Relaxed structures from a DFT study of an adlayer of CH3O on Ir(111)

They can include metastable forms and reference structures, such as a clean host or a free molecule. Learned potentials proposed many of the starting structures, and made any amorphous part.

A slab (C12H36Ir96O12), relaxed in rev-vdW-DF2 with the first 64 atoms held:
156
Lattice="10.9144 0 0 -5.4572 9.4522 0 0 0 27.5" pbc="T T F"
Ir 1.364 0.788 6
Ir 4.093 0.788 6
Ir 6.822 0.788 6
Ir 9.55 0.788 6
Ir 0 3.151 6
Ir 2.729 3.151 6
Ir 5.457 3.151 6
Ir 8.186 3.151 6
Ir -1.364 5.514 6
Ir 1.364 5.514 6
Ir 4.093 5.514 6
Ir 6.822 5.514 6
Ir -2.729 7.877 6
Ir 0 7.877 6
Ir 2.729 7.877 6
Ir 5.457 7.877 6
Ir 0 0 8.228
Ir 2.729 0 8.228
Ir 5.457 0 8.228
Ir 8.186 0 8.228
Ir -1.364 2.363 8.228
Ir 1.364 2.363 8.228
Ir 4.093 2.363 8.228
Ir 6.822 2.363 8.228
Ir -2.729 4.726 8.228
Ir 0 4.726 8.228
Ir 2.729 4.726 8.228
Ir 5.457 4.726 8.228
Ir -4.093 7.089 8.228
Ir -1.364 7.089 8.228
Ir 1.364 7.089 8.228
Ir 4.093 7.089 8.228
Ir 0 1.575 10.456
Ir 2.729 1.575 10.456
Ir 5.457 1.575 10.456
Ir 8.186 1.575 10.456
Ir -1.364 3.938 10.456
Ir 1.364 3.938 10.456
Ir 4.093 3.938 10.456
Ir 6.822 3.938 10.456
Ir -2.729 6.301 10.456
Ir 0 6.301 10.456
Ir 2.729 6.301 10.456
Ir 5.457 6.301 10.456
Ir -4.093 8.665 10.456
Ir -1.364 8.665 10.456
Ir 1.364 8.665 10.456
Ir 4.093 8.665 10.456
Ir 1.364 0.788 12.684
Ir 4.093 0.788 12.684
Ir 6.822 0.788 12.684
Ir 9.55 0.788 12.684
Ir 0 3.151 12.684
Ir 2.729 3.151 12.684
Ir 5.457 3.151 12.684
Ir 8.186 3.151 12.684
Ir -1.364 5.514 12.684
Ir 1.364 5.514 12.684
Ir 4.093 5.514 12.684
Ir 6.822 5.514 12.684
Ir -2.729 7.877 12.684
Ir 0 7.877 12.684
Ir 2.729 7.877 12.684
Ir 5.457 7.877 12.684
Ir 10.9 0.003 14.946
Ir -1.372 2.376 14.935
Ir 1.363 2.369 14.923
Ir 4.105 2.375 14.869
Ir -0.015 4.72 14.868
Ir 2.751 4.731 14.878
Ir 5.453 4.724 14.921
Ir -1.354 7.097 14.938
Ir 1.407 7.098 14.918
Ir 4.083 7.121 14.945
Ir -2.757 9.427 14.881
Ir 0.012 9.447 14.865
Ir 8.179 0.028 14.967
Ir 6.818 2.385 14.964
Ir 8.188 4.72 14.974
Ir 6.81 7.086 14.95
Ir 2.724 1.561 17.002
Ir 5.446 1.553 17.044
Ir 1.371 3.938 17.01
Ir -0.007 6.293 17.014
Ir -1.365 8.668 17.04
Ir 0.04 1.576 17.084
Ir 8.15 1.617 17.091
Ir 4.078 3.856 17.118
Ir -2.692 6.302 17.098
Ir 2.777 6.337 17.136
Ir 5.423 6.321 17.067
Ir 1.342 8.629 17.13
Ir -1.335 3.918 17.203
Ir 6.789 3.983 17.157
Ir -4.067 8.635 17.157
Ir 4.059 8.737 17.18
O 1.41 5.425 18.58
O 4.224 0.686 18.681
O 4.306 6.022 18.785
O 0.064 1.554 19.01
O 8.209 1.911 19.006
O 3.551 3.401 19.036
O -2.663 6.414 19.028
O 6.352 4.314 19.078
O 0.766 8.362 19.061
O -4.346 8.594 19.121
O 3.702 8.759 19.141
O -0.756 4.002 19.163
H 2.047 1.114 19.291
H 6.685 0.636 19.481
H 6.287 2.361 19.507
H 1.621 2.795 19.501
H -0.765 5.825 19.51
H -1.032 7.576 19.554
C 7.065 1.619 19.739
C 1.258 1.779 19.67
C -1.493 6.603 19.764
H 5.305 7.48 19.828
H 8.218 4.266 19.886
C 1.551 5.213 19.988
C 4.746 6.571 20.013
C 4.326 0.666 20.109
H 1.624 4.154 20.201
C 7.196 4.425 20.187
H 2.289 7.529 20.195
H -2.567 8.454 20.185
C 4.009 3.582 20.345
H 2.458 5.702 20.332
C 1.348 8.066 20.298
C -3.635 8.38 20.309
H 9.266 0.932 20.438
C 4.106 9.34 20.355
H 3.369 0.961 20.546
H 5.076 1.371 20.453
H 5.035 3.242 20.512
C -0.926 3.549 20.484
H 0.687 5.618 20.515
H 5.381 5.823 20.493
H -0.854 9.125 20.469
H 5.179 9.288 20.526
H 9.283 2.719 20.584
H 3.956 4.616 20.689
H 7.119 5.417 20.655
H 3.899 6.784 20.68
H 1.113 1.59 20.751
H 7.31 1.669 20.82
H -1.747 6.522 20.84
H -3.868 7.4 20.753
H 0.037 3.227 20.903
H 0.63 7.467 20.885
H 1.55 8.976 20.886
H 3.344 2.994 21.009
H 6.912 3.684 20.958
H -3.944 9.145 21.049
H -1.271 4.384 21.127
H 3.61 8.772 21.165
